Relaxed structures: amorphous C58H42 at 2.166 g/cm³

A learned potential made each cell by melting and quenching, and DFT then relaxed it at 0 K.

A cell of the glass, at a fixed density (C83H60), relaxed in r2SCAN+rVV10:
143
Lattice="9.3241 0 0 0 9.3241 0 0 0 9.3241" pbc="T T T"
C 5.704 5.348 0.125
H 4.627 0.661 0.228
H 1.563 1.296 0.25
C 5.614 2.583 0.17
H 4.649 3.042 0.158
H 2.948 8.183 0.21
C 5.599 1.094 0.283
C 2.639 1.363 0.319
C 7.233 7.255 0.277
H 7.778 5.262 0.396
C 7.79 0.168 0.736
C 7.983 2.89 0.665
H 6.269 7.517 0.713
C 6.692 3.16 0.933
C 0.985 3.606 0.934
H 3.864 6.851 0.855
C 3.165 4.628 1.038
C 0.632 8.621 0.989
H 7.912 7.162 1.119
C 3.506 7.854 1.059
C 6.503 0.524 1.226
H 4.388 8.467 1.193
C 9.006 0.381 1.258
C 9.104 3.012 1.639
C 1.968 4.26 1.611
C 5.51 5.202 1.619
H 9.19 5.669 1.574
C 3.136 1.546 1.719
H 4.141 1.94 1.735
C 6.437 4.075 2.054
H 7.343 4.619 2.068
C 4.123 4.973 2.084
H 5.931 6.093 2.094
C 0.035 1.496 2.186
H 2.535 2.277 2.234
C 2.623 7.858 2.206
C 1.31 8.13 2.16
H 3.126 0.642 2.315
C 6.064 0.002 2.379
H 1.092 1.404 2.394
H 7.796 8.228 2.531
C 8.961 5.445 2.625
H 3.707 5.807 2.638
H 5.06 0.208 2.7
H 1.932 4.421 2.667
H 5.05 7.235 2.734
H 4.113 4.16 2.795
H 7.972 5.883 2.809
C 8.928 3.914 2.888
H 6.401 2.268 3.123
C 6.906 8.422 3.076
H 7.597 1.149 3.281
H 8.879 7.977 3.297
H 3.795 2.628 3.358
C 6.445 3.318 3.418
C 0.594 6.214 3.437
C 0.571 7.686 3.401
C 8.642 1.271 3.493
C 3.184 7.756 3.469
C 4.495 7.564 3.581
H 1.524 3 3.695
H 8.972 0.342 3.923
C 7.848 3.55 3.947
C 0.546 3.37 3.962
H 4.775 1.425 4.087
H 2.195 0.823 4.271
C 4.301 2.381 4.275
C 6.629 7.88 4.261
C 8.81 2.399 4.436
C 1.254 5.643 4.435
C 5.355 3.421 4.48
H 4.874 4.398 4.515
H 6.243 5.459 4.515
H 3.348 5.746 4.633
H 8.449 6.956 4.645
C 5.247 8.073 4.648
C 2.524 7.808 4.76
C 1.07 8.134 4.792
H 7.092 0.425 4.86
H 0.857 9.178 4.887
H 2.452 2.971 5.028
C 0.516 4.477 4.965
C 8.106 4.531 5.077
C 2.483 6.241 5.083
C 7.489 7.044 5.098
C 2.53 0.924 5.31
C 3.217 2.269 5.315
C 6.994 5.602 5.285
H 5.846 3.292 5.441
C 4.682 8.963 5.522
C 3.198 8.877 5.689
C 6.73 0.876 5.756
H 1.636 1.028 5.927
C 8.799 2.15 5.905
H 7.976 3.955 5.976
H 0.298 6.472 5.964
C 5.463 0.633 6.177
C 1.047 4.007 6.231
C 0.627 7.492 6.157
H 3.454 2.627 6.299
H 4.449 4.771 6.347
C 7.601 7.763 6.37
C 7.647 1.645 6.497
C 2.509 6.016 6.548
C 0.353 2.87 6.728
C 6.429 5.38 6.675
H 4.967 2.57 6.823
C 8.792 8.063 6.849
C 1.971 4.692 6.945
H 3.522 6.081 6.89
H 6.675 7.94 6.883
H 4.811 7.448 6.999
C 5.187 5.037 7.084
C 1.813 7.243 7.122
C 2.87 8.383 7.132
C 5.008 1.571 7.245
H 8.413 5.799 7.378
H 4.03 1.331 7.641
C 7.486 5.357 7.715
H 2.435 9.219 7.684
C 7.367 1.909 7.849
H 7.696 4.294 7.836
C 4.167 7.877 7.755
H 9.178 0.409 8.054
C 0.217 2.871 8.112
C 8.939 8.669 8.165
C 6.013 1.705 8.326
C 2.263 4.242 8.255
H 4.734 8.653 8.256
H 6.833 8.918 8.299
H 0.547 6.111 8.407
C 4.777 5.022 8.508
C 1.287 6.912 8.525
H 3.997 7.083 8.451
C 8.326 2.443 8.676
C 1.159 3.584 8.882
C 7.645 8.56 8.917
H 2.956 2.183 9.013
C 3.407 4.636 8.996
C 7.09 5.818 9.085
C 0.624 8.082 9.078
H 3.008 0.456 9.204
H 2.052 6.502 9.167

A cell of the glass, at a fixed density (C83H60), relaxed in r2SCAN+rVV10:
143
Lattice="9.3241 0 0 0 9.3241 0 0 0 9.3241" pbc="T T T"
C 7.83 2.743 0.086
H 2.523 6.711 0.135
C 6.944 9.213 0.207
H 2.473 8.318 0.252
C 1.168 1.483 0.439
C 7.426 4.155 0.364
C 4.733 0.962 0.511
H 2.279 5.044 0.504
C 2.43 1.001 0.61
C 5.006 7.764 0.607
H 4.667 3.759 0.68
C 9.231 5.874 0.742
H 0.342 1.001 0.915
H 6.502 4.097 0.922
H 7.073 7.221 0.898
H 8.181 2.259 0.99
C 2.325 6.037 0.959
C 9.254 7.333 1.014
C 6.436 8.093 1.04
C 4.75 6.31 1.149
C 2.748 8.973 1.08
C 4.247 8.928 1.219
C 8.445 4.783 1.291
H 2.506 3.572 1.501
H 9.194 4.009 1.518
C 1.024 6.399 1.523
C 5.191 1.912 1.637
H 6.264 1.966 1.56
C 4.655 3.309 1.667
H 5.585 6.033 1.782
H 8.445 0.237 1.928
C 3.448 6.117 1.935
H 2.161 8.631 1.93
H 0.079 2.23 2.298
C 3.271 3.588 2.28
H 5.355 3.877 2.279
H 7.398 2.768 2.381
H 6.804 5.443 2.467
C 8.904 7.676 2.49
C 6.172 8.328 2.541
H 4.99 1.461 2.606
C 7.884 5.248 2.599
H 3.321 6.989 2.563
C 4.739 8.748 2.607
H 3.129 1.589 2.907
C 3.467 4.945 2.858
C 8.527 9.056 2.89
H 6.843 0.912 2.981
C 0.65 6.717 2.967
H 6.257 7.339 2.957
C 0.552 1.75 3.13
C 8.498 6.459 3.212
C 2.932 2.578 3.325
C 7.398 2.975 3.435
C 7.052 9.243 3.35
H 2.894 8.977 3.481
C 0.264 0.522 3.563
C 3.918 8.701 3.637
C 8.012 4.257 3.659
H 1.395 6.85 3.739
H 6.349 2.918 3.773
H 7.938 2.188 3.921
C 1.532 2.465 3.934
C 3.95 5.063 4.109
H 1.177 3.455 4.239
H 5.836 6.567 4.208
H 4.13 6.061 4.486
C 3.671 2.74 4.607
C 7.985 6.444 4.622
H 4.184 8.333 4.61
H 1.761 8.679 4.608
H 5.576 0.551 4.666
C 6.529 0.041 4.798
C 1.069 0.174 4.783
C 8.141 4.898 4.936
C 4.139 3.933 5.02
H 0.943 5.155 5.015
C 6.529 6.761 5.016
C 1.755 1.495 5.125
H 0.523 7.362 5.224
H 8.458 0.882 5.278
H 6.335 3.825 5.29
C 3.209 1.629 5.401
H 7.167 1.995 5.492
C 7.435 0.96 5.601
H 2.449 4.912 5.58
H 0.463 9.168 5.625
C 0.114 5.274 5.711
C 9.037 6.795 5.658
C 6.256 8.106 5.707
C 7.016 4.476 5.829
H 5.624 2.21 5.945
H 1.269 1.9 6.018
C 6.374 5.75 6.098
H 8.852 2.773 6.211
H 2.267 6.955 6.169
C 3.972 1.01 6.286
C 4.8 7.934 6.342
H 2.773 8.655 6.385
C 4.196 4.261 6.505
C 2.778 4.896 6.618
C 4.327 6.716 6.676
C 5.092 1.819 6.81
C 5.125 5.482 6.838
H 7.018 6.201 6.84
C 8.564 7.562 6.848
C 3.748 8.98 6.752
C 2.894 6.41 6.882
C 7.232 8.296 6.892
C 7.329 0.545 7.017
C 0.349 4.53 7.02
C 8.715 3.35 7.131
C 7.335 3.894 7.172
H 6.694 3.047 7.342
C 1.736 4.142 7.295
H 0.088 0.569 7.424
C 4.459 3.056 7.495
C 6.028 1.012 7.638
H 0.021 5.255 7.759
H 0.965 6.997 7.8
H 6.732 7.913 7.775
H 3.674 8.944 7.845
C 8.502 0.923 7.914
H 2.55 6.708 7.867
C 0.062 7.569 7.894
C 1.987 3.053 8.121
H 5.189 3.416 8.213
C 8.836 2.424 8.319
C 3.31 2.582 8.336
C 5.661 5.335 8.264
H 7.757 5.727 8.297
C 7.092 4.864 8.373
H 3.778 5.729 8.729
C 0.915 2.414 8.806
H 4.895 7.77 8.848
C 5.87 0.675 8.926
H 6.927 2.239 9.141
H 0.304 5.666 9.093
C 8.201 9.312 9.069
C 4.746 5.627 9.175
C 9.275 8.29 9.191
H 0.878 8.85 9.223
C 3.495 1.565 9.255

A cell of the glass, at a fixed density (C83H60), relaxed in r2SCAN+rVV10:
143
Lattice="9.3241 0 0 0 9.3241 0 0 0 9.3241" pbc="T T T"
C 4.201 1.024 0.073
H 1.364 6.637 0.1
H 8.807 0.652 0.342
C 6.057 5.149 0.34
H 6.848 8.639 0.325
H 4.716 7.668 0.386
C 0.051 2.943 0.64
C 4.751 4.649 0.631
C 2.918 0.304 0.74
C 1.908 7.37 0.701
H 8.399 2.609 0.901
H 2.88 6.926 0.949
C 8.155 7.301 1.017
C 6.461 0.878 1.103
H 5.13 2.549 1.141
C 1.896 4.299 1.133
H 6.11 9.18 1.17
C 5.074 1.486 1.277
H 3.566 8.949 1.33
C 7.046 5.112 1.374
C 0.692 3.744 1.533
C 8.132 5.994 1.478
C 9.097 8.202 1.603
H 2.318 5.101 1.707
C 8.928 0.219 1.823
C 2.162 0.991 1.837
C 1.103 7.637 1.953
H 5.107 7.902 2.018
C 7.624 0.933 2.07
H 3.03 2.747 2.137
C 4.583 4.475 2.086
H 7.855 1.958 2.322
H 3.624 4.092 2.349
C 0.781 0.928 2.379
C 9.151 5.623 2.391
C 6.974 4.157 2.494
H 4.64 5.465 2.567
H 1.681 8.3 2.574
C 4.526 1.403 2.72
C 3.027 1.804 2.701
H 0.494 1.911 2.741
C 5.658 3.653 2.716
C 0.859 6.403 2.664
C 0.078 4.22 2.854
H 7.296 0.497 2.974
H 6.633 6.829 3.079
C 4.889 8.015 3.079
C 8.034 3.635 3.211
H 3.943 7.489 3.241
H 0.879 0.403 3.35
C 5.446 2.458 3.325
C 4.827 0.138 3.55
C 6.059 7.363 3.835
H 7.891 8.547 3.84
C 1.511 6.028 3.9
H 2.581 6.225 3.91
H 2.667 8.718 3.931
C 1.169 4.46 3.998
C 2.514 2.166 4.071
C 2.431 3.639 4.236
H 4.086 0.148 4.332
C 6.101 0.395 4.333
C 6.399 1.898 4.271
H 9.118 7.213 4.374
C 6.952 8.493 4.394
C 7.631 2.812 4.479
C 3.538 4.228 4.661
H 3.697 5.287 4.708
C 2.101 9.147 4.739
H 6.188 4.228 4.768
H 6.864 5.829 4.847
H 8.502 2.294 4.902
H 4.406 3.649 4.896
H 0.621 4.205 4.901
C 0.739 6.991 4.889
C 2.263 1.255 5.048
C 5.976 6.392 4.965
H 7.79 4.734 5.167
C 7.06 3.959 5.341
C 1.173 8.374 5.31
H 7.211 8.251 5.42
C 5.763 1.212 5.497
H 9.104 5.32 5.514
H 8.716 0.033 5.553
H 4.696 1.284 5.635
H 3.273 6.984 5.79
H 2.34 5.472 5.99
C 0.34 6.099 6.003
H 4.498 8.171 6.012
C 5.269 6.207 6.085
C 0.197 9.043 6.241
H 4.43 2.684 6.257
C 1.865 1.656 6.404
H 7.72 6.64 6.376
C 4.171 7.183 6.374
H 7.015 0.029 6.665
C 6.585 1.026 6.692
H 7.443 1.697 6.689
C 1.502 5.433 6.657
C 6.722 4.068 6.811
H 1.301 4.386 6.828
C 0.688 1.01 6.88
C 8.664 6.66 6.927
H 8.786 3.679 6.997
H 3.452 4.878 6.964
C 4.018 2.877 7.223
H 6.306 3.141 7.164
C 5.564 5.121 7.171
H 2.67 9.065 7.213
C 2.558 2.513 7.264
H 6.485 7.518 7.316
C 8.9 8.101 7.257
H 4.227 0.152 7.522
C 4.207 4.382 7.542
H 1.733 7.652 7.466
C 8.037 4.237 7.566
H 1.788 5.863 7.605
C 3.778 7.327 7.829
C 2.559 8.221 7.878
C 5.888 1.107 8.017
C 0.058 1.486 7.996
C 8.568 5.588 7.995
C 4.771 2.133 8.325
H 3.508 6.365 8.254
C 6.286 7.237 8.347
C 8.286 8.632 8.306
C 4.863 0.055 8.399
C 1.92 2.971 8.436
C 6.067 5.804 8.424
H 7.947 3.72 8.511
H 0.212 5.412 8.462
C 8.327 0.717 8.669
C 4.928 7.896 8.662
C 0.649 2.511 8.774
H 7.969 5.885 8.815
H 5.238 2.911 8.897
C 6.965 1.312 9.05
C 3.815 4.46 8.991
H 7.094 2.391 9.129
H 1.11 9.084 9.088
C 7.382 7.855 9.194
C 2.09 8.651 9.236
C 2.532 3.923 9.299

A cell of the glass, at a fixed density (C83H60), relaxed in r2SCAN+rVV10:
143
Lattice="9.3241 0 0 0 9.3241 0 0 0 9.3241" pbc="T T T"
C 3.19 6.233 0.012
C 4.617 6.574 0.06
C 0.578 2.298 0.193
C 7.224 7.575 0.173
H 7.135 6.515 0.349
C 8.502 0.263 0.437
C 1.724 4.431 0.422
C 1.725 0.142 0.715
C 2.902 5.062 0.696
H 6.588 4.047 0.802
C 8.303 8.227 0.783
C 0.401 0.969 0.944
C 2.912 0.996 0.945
C 2.89 2.318 0.932
H 8.098 3.031 0.948
C 1.613 3.07 0.918
H 5.817 1.737 1.051
H 3.848 0.526 1.226
C 4.049 3.041 1.221
C 3.975 4.374 1.355
C 4.98 7.123 1.404
H 5.065 8.191 1.544
H 2.924 7.975 1.618
C 5.341 2.485 1.673
C 9.076 7.369 1.673
C 6.174 3.786 1.77
C 1.958 8.446 1.798
H 8.542 6.463 1.867
H 1.368 3.148 1.982
H 8.244 4.865 1.983
C 5.15 4.831 2.154
C 1 7.399 2.172
H 9.048 3.367 2.305
C 5.443 6.262 2.304
C 0.128 1.196 2.382
H 6.795 8.517 2.392
H 6.948 3.665 2.497
H 2.672 6.187 2.454
H 8.429 1.061 2.665
C 8.899 4.365 2.681
H 0.525 4.871 2.682
H 2.133 9.044 2.694
H 7.337 6.243 2.869
C 1.76 6.415 2.986
H 6.991 0.922 3.077
H 2.046 1.737 3.083
C 5.206 2.032 3.071
H 4.915 4.539 3.181
H 3.272 2.942 3.284
C 6.435 6.639 3.334
C 1.029 1.509 3.368
C 6.608 8.118 3.381
H 3.146 7.823 3.645
H 4.255 9.276 3.628
C 6.345 1.511 3.695
H 3.535 5.073 3.673
C 4.19 2.671 3.786
H 5.722 8.584 3.775
H 7.61 3.356 3.999
C 8.344 4.151 4.046
H 7.428 8.409 4.014
H 8.556 7.131 4.199
C 3.664 8.575 4.198
H 8.624 0.106 4.264
C 1.807 5.989 4.267
H 1.492 8.29 4.523
H 9.139 3.697 4.638
C 3.198 5.417 4.638
C 0.767 1.493 4.723
C 6.434 5.945 4.706
H 1.545 3.913 4.768
H 5.607 5.249 4.772
C 7.805 5.255 4.89
H 3.87 6.248 4.877
C 6.66 1.871 4.963
C 4.472 3.239 4.974
C 8.666 6.475 5.06
C 8.963 0.611 5.162
H 2.778 1.599 5.193
C 0.831 6.441 5.32
C 5.793 2.905 5.538
C 1.271 7.916 5.516
H 6.022 7.92 5.501
C 3.577 8.679 5.517
C 1.86 2.014 5.61
C 3.479 4.207 5.609
H 4.463 1.225 5.653
C 2.034 3.534 5.663
H 6.378 3.801 5.721
C 7.736 1.283 5.856
H 7.778 4.791 5.873
C 6.379 6.979 5.892
C 0.281 8.9 6.108
H 5.516 9.265 6.1
C 4.488 0.285 6.173
H 1.039 5.868 6.217
H 7.212 0.449 6.334
H 2.947 6.859 6.284
C 7.859 7.046 6.27
C 2.578 7.884 6.312
H 1.489 3.964 6.514
H 1.79 1.628 6.621
H 5.649 2.574 6.551
H 8.468 3.182 6.581
H 0.86 0.2 6.753
H 3.615 2.46 6.919
C 8.31 2.178 6.972
C 5.504 6.562 7.037
C 8.699 8.121 6.969
C 4.041 4.488 7.085
H 9.306 1.792 7.153
C 5.411 5.136 7.261
C 8.185 6.189 7.421
H 3.309 5.157 7.531
C 4.165 0.434 7.615
H 8.094 8.743 7.609
H 3.27 1.015 7.736
C 3.958 3.111 7.709
C 6.521 4.42 7.765
C 9.236 6.954 7.8
C 2.554 8.086 7.879
C 7.827 4.991 7.984
H 1.678 0.722 8.064
C 5.266 1.091 8.242
C 5.217 2.468 8.197
C 6.419 3.111 8.25
C 5.054 7.452 8.217
C 3.93 8.474 8.255
C 7.683 2.29 8.402
H 3.156 3.071 8.433
H 0.609 8.757 8.45
H 1 2.137 8.524
C 0.946 6.357 8.518
C 2.238 6.848 8.592
C 1.619 9.089 8.555
C 6.336 0.291 8.65
C 6.271 8.208 8.723
C 8.796 4.408 8.804
C 7.53 0.93 9.022
C 0.703 5.05 9.01
C 8.613 3.039 9.318
H 5.156 5.633 9.304
H 3.891 8.682 9.315

A cell of the glass, at a fixed density (C82H60), relaxed in r2SCAN+rVV10:
142
Lattice="9.2887 0 0 0 9.2887 0 0 0 9.2887" pbc="T T T"
C 8.126 1.211 0.014
H 0.894 7.807 0.147
H 6.061 0.524 0.217
C 3.126 2.707 0.203
C 1.767 8.46 0.247
H 2.591 7.79 0.488
H 7.656 5.089 0.686
C 8.784 5.235 0.727
H 1.668 6.362 0.844
C 0.214 4.002 0.886
H 2.99 4.724 0.933
H 7.495 8.034 1.001
H 8.109 1.538 1.054
C 6.082 4.742 1.116
C 1.322 1.418 1.222
C 5.165 7.032 1.16
H 4.815 1.886 1.273
H 4.316 8.95 1.326
C 1.538 0.064 1.384
C 3.869 2.388 1.497
H 7.543 3.241 1.519
C 5.743 5.942 1.741
H 8.595 7.073 1.765
C 9.075 6.113 1.872
C 1.317 6.289 1.858
H 4.118 3.309 2.017
C 6.749 3.798 2.03
C 4.717 8.163 1.969
H 3.33 1.742 2.177
C 0.51 3.47 2.156
H 1.704 5.358 2.237
C 1.022 2.151 2.347
H 6.052 3.057 2.427
H 3.489 5.883 2.397
H 7.114 7.646 2.444
H 6.105 0.439 2.468
H 3.851 7.815 2.544
C 1.563 8.766 2.656
C 1.634 7.342 2.841
C 5.64 8.876 2.982
C 7.224 4.693 3.141
C 8.624 5.355 3.096
H 7.783 1.728 3.152
C 6.04 5.721 3.185
C 0.207 4.193 3.265
H 8.904 7.973 3.259
H 3.727 0.373 3.383
C 3.598 5.582 3.422
H 3.361 3.337 3.549
C 6.87 7.994 3.453
C 1.137 1.594 3.622
C 1.551 0.293 3.798
C 4.816 5.315 3.881
C 4.612 0.109 3.956
H 8.462 0.131 3.98
H 8.723 5.963 3.983
C 8.246 8.377 4.017
H 7.235 4.182 4.091
C 1.604 6.826 4.097
C 6.498 6.767 4.086
C 7.426 1.83 4.178
H 6.762 2.674 4.228
H 4.958 1.054 4.34
H 6.815 0.973 4.414
C 2.492 5.661 4.418
C 3.193 3.249 4.616
C 0.684 3.819 4.588
H 3.997 7.431 4.584
H 2.886 2.231 4.795
C 0.631 2.342 4.791
C 2.091 4.28 4.952
C 4.211 8.377 5.063
C 8.545 1.907 5.185
C 1.071 7.628 5.197
C 1.678 8.995 5.184
C 4.469 3.479 5.325
H 0.029 4.304 5.304
C 4.974 4.856 5.272
H 2.963 6.099 5.313
C 6.969 6.23 5.309
C 8.819 7.8 5.335
H 8.629 0.957 5.697
H 1.237 2.124 5.664
H 1.073 0.311 5.849
C 6.324 5.106 5.797
H 8.309 2.621 5.939
H 4.257 5.449 5.871
C 8.161 6.597 5.909
C 3.042 8.891 5.937
C 5.194 2.596 6.039
H 2.047 4.401 6.028
C 5.338 8.279 6.01
H 1.4 7.133 6.088
H 8.755 8.572 6.115
C 4.81 1.242 6.185
C 3.496 0.942 6.295
H 5.681 7.333 6.333
C 5.701 0.165 6.528
C 6.998 4.208 6.605
C 6.402 2.944 6.697
H 2.56 2.761 6.81
C 8.773 5.796 6.917
H 7.714 0.124 7.039
C 2.827 1.815 7.248
C 8.281 4.461 7.194
H 4.849 6.254 7.205
H 2.164 4.008 7.445
C 2.718 8.217 7.351
C 6.793 0.554 7.457
H 0.725 1.265 7.472
C 7.009 2.009 7.459
H 6.713 7.295 7.487
H 0.501 7.51 7.491
H 4.272 4.231 7.558
C 0.539 6.437 7.582
C 2.904 6.762 7.813
C 1.685 1.203 7.999
C 1.783 5.94 7.988
H 4.745 2.389 8.107
C 8.834 3.438 8.06
C 4.282 6.237 8.135
C 2.075 9.044 8.228
C 8.049 2.324 8.31
C 3.805 1.968 8.397
C 1.914 4.481 8.383
H 6.403 4.493 8.398
C 4.319 4.747 8.519
C 6.597 7.132 8.547
H 4.023 0.95 8.742
H 7.005 6.15 8.719
H 4.765 8.195 8.748
H 8.454 8.07 8.838
C 0.796 3.51 8.926
C 6.969 0.268 8.952
C 5.14 7.194 8.977
C 5.626 4.277 9.117
H 9.017 5.744 9.088
H 9.031 0.624 9.198
C 1.618 2.151 9.25
H 5.645 3.196 9.183
C 7.435 8.164 9.216
C 3.102 4.227 9.258

A cell of the glass, at a fixed density (C83H60), relaxed in r2SCAN+rVV10:
143
Lattice="9.3241 0 0 0 9.3241 0 0 0 9.3241" pbc="T T T"
H 5.211 1.734 0.031
H 0.726 4.747 0.014
H 6.612 0.599 0.05
C 1.22 7.773 0.148
C 8.008 4.195 0.162
C 7.804 6.837 0.157
C 1.586 2.165 0.299
C 6.703 4.372 0.31
C 2.7 5.295 0.265
H 8.455 8.845 0.286
C 3.998 4.715 0.466
C 5.521 8.143 0.485
C 1.49 0.79 0.63
H 3.657 2.062 0.728
C 1.502 4.586 0.728
C 4.707 1.921 0.969
H 6.906 2.178 1.048
H 8.633 4.442 0.986
H 6.122 7.499 1.09
H 3.583 8.773 1.058
H 8.653 2.054 1.183
C 1.685 3.185 1.21
H 5.074 2.837 1.392
C 1.595 7.305 1.361
C 6.14 4.97 1.497
C 1.936 5.828 1.548
C 4.579 8.795 1.481
C 4.763 5.02 1.57
C 7.715 1.953 1.727
C 7.976 6.636 1.656
H 8.932 6.126 1.801
C 4.875 0.83 1.895
C 1.76 0.405 1.962
H 7.59 0.914 2.009
H 8.902 8.553 1.96
C 6.913 5.796 2.343
C 1.782 8.321 2.329
H 0.026 3.985 2.365
H 4.277 5.526 2.376
C 8.147 7.926 2.41
H 7.216 8.494 2.449
C 2.044 2.876 2.526
H 5.463 7.259 2.619
C 4.682 7.982 2.741
C 2.077 1.459 2.882
C 7.723 2.809 2.948
H 3.804 7.408 2.949
C 2.194 5.398 2.98
C 8.657 3.743 3.141
C 5.151 0.923 3.189
H 9.088 0.953 3.202
H 5.085 2.993 3.168
C 2.282 3.983 3.42
H 9.278 6.654 3.621
C 2.076 7.915 3.627
C 6.577 6.071 3.705
C 5.429 2.204 3.835
C 8.56 7.457 3.764
C 5.07 8.918 3.841
C 2.2 6.443 3.933
H 5.235 4.439 4.038
H 4.487 6 4.039
H 7.144 0.312 4.119
C 6.904 2.397 4.138
C 2.342 1.069 4.191
C 9.012 1.12 4.266
H 9.09 8.202 4.314
H 5.995 8.562 4.294
C 5.376 5.463 4.359
C 7.36 6.941 4.425
H 0.202 2.04 4.483
C 8.88 4.341 4.455
H 0.208 5.2 4.458
C 2.332 8.959 4.541
H 4.356 8.932 4.647
H 0.26 0.333 4.715
C 7.581 1.123 4.683
H 4.86 2.323 4.748
C 2.483 3.621 4.802
H 7.909 4.635 4.814
H 6.952 3.185 4.882
C 2.598 2.13 5.137
H 9.312 3.639 5.175
C 2.388 6.074 5.293
C 2.454 4.702 5.733
H 8.669 8.644 5.653
H 4.983 7.651 5.836
C 2.693 8.527 5.826
C 5.408 5.562 5.855
C 7.13 7.268 5.862
H 5.191 0.3 6.004
H 0.572 1.203 6.061
H 8.148 5.319 6.111
C 7.316 0.725 6.189
H 0.409 7.11 6.181
C 2.667 7.152 6.179
C 3.137 1.632 6.322
H 7.89 3.414 6.307
H 6.132 4.866 6.268
H 4.458 5.256 6.256
C 5.721 6.982 6.262
C 7.831 8.593 6.325
C 5.895 0.987 6.423
C 3.123 0.245 6.718
C 7.922 6.205 6.657
C 5.432 2.111 7.043
H 1.235 8.71 7.037
C 0.264 1.219 7.082
C 4.03 2.47 7.061
C 9.138 6.903 7.068
C 8.132 1.51 7.213
C 2.43 4.433 7.246
C 7.757 2.96 7.281
H 5.669 7.089 7.332
H 1.518 3.859 7.437
H 0.866 2.003 7.484
H 7.317 5.896 7.5
C 2.939 6.831 7.533
C 6.335 3.03 7.622
C 3.65 3.638 7.635
C 8.636 8.259 7.594
H 9.124 4.518 7.748
H 0.451 6.26 7.661
C 0.538 9.197 7.695
H 6.073 9.053 7.967
C 3.549 9.194 7.97
C 2.559 5.671 8.116
H 7.843 1.138 8.196
C 8.63 3.694 8.267
C 3.664 7.819 8.274
H 3.948 0.606 8.642
H 1.708 2.421 8.596
H 0.097 3.035 8.592
C 5.864 3.851 8.597
C 4.501 4.1 8.663
H 0.991 7.048 8.744
H 4.886 6.266 8.898
C 7.862 8.242 8.934
H 8.568 6.238 9.013
C 4.665 7.302 9.007
C 6.492 8.93 8.963
C 1.145 9.097 9.048
H 6.882 6.398 9.139
